Crystal record: CsRbSn2F6 (Amm2)

CsRbSn2F6 was built from KGeF3 (P21/m; itself a constructed crystal) by replacing 50% of the K by Cs in an ordered pattern, then replacing K by Rb, then replacing Ge by Sn.

Structure relaxed by PBEsol in our DFT code. Also run on that structure: G0W0@r2SCAN (VASP). Relaxed separately: the machine-learned potential PET-MAD-S 1.6.

Computing times, on virtual CPUs of a shared AMD EPYC server
Method | k-points | One run
PBEsol (our DFT code) | 5×4×4 | 47 s on 1 CPU
r2SCAN (our DFT code) | 5×4×4 | 45 s on 1 CPU
TASK (VASP) | 5×4×4 | not given
DD-r2SCANH (VASP) | 3×2×2 | not given
HSE06 (our DFT code) | 4×3×3 | 48 s on 2 CPUs
G0W0@r2SCAN (VASP) | 4×3×4 | not given
evGW@r2SCAN (VASP) | 2×2×2 | not given
PET-MAD-S 1.6 | n/a | under 1 s on 1 CPU
One run is the wall time to compute the 10-atom cell from scratch, at fixed geometry with those k-points, plus any analysis of its bands, orbitals and charges, which differs between methods. One run of DD-r2SCANH (VASP) leaves out the run for its permittivity. Semilocal runs correct the energies, forces and stresses of HSE06 (our DFT code) for a coarse k-mesh, and a single run's time leaves them out.

The cell's proportions changed by 25% as it relaxed. The G0W0@r2SCAN gap is rough, as its basis and k-mesh aren't fully converged.

Property | PBEsol | G0W0@r2SCAN | PET-MAD-S 1.6
Band gap (eV) | 2.41 | 4.47 | n/a
Formation energy (eV/atom) | −2.511 | n/a | −2.706
Volume per atom (Å³) | 22.53 | n/a | 22.37
Bulk modulus (GPa) | 15 | n/a | n/a

In PBEsol the gap is direct; the valence edge is mainly Sn s and F p; the conduction edge is mainly Sn p. evGW@r2SCAN tends to overestimate gaps. The self-consistent evGW@r2SCAN in the program VASP gives a band gap of 5.23 eV. The hybrid HSE06 in our DFT code disagrees on the volume per atom, giving 24.44 Å³. Local-orbital rev-vdW-DF2 in the program CP2K has no result, as its relaxation didn't settle in 14 steps.

At 0 K, PBEsol finds a vibration that is very soft or unstable.

The crystal is orthorhombic, Amm2 (No. 38), with a = 6.413 Å, b = 4.462 Å, c = 15.744 Å. Its sites are F 2b (1/2, 0, 0.9114), 2a (0, 0, 0.0863), 4c (0.273, 0, 0.3437), 4c (0.215, 0, 0.6600); Cs 2b (1/2, 0, 0.1754); Rb 2a (0, 0, 0.8201); Sn 2b (1/2, 0, 0.4350), 2a (0, 0, 0.5644).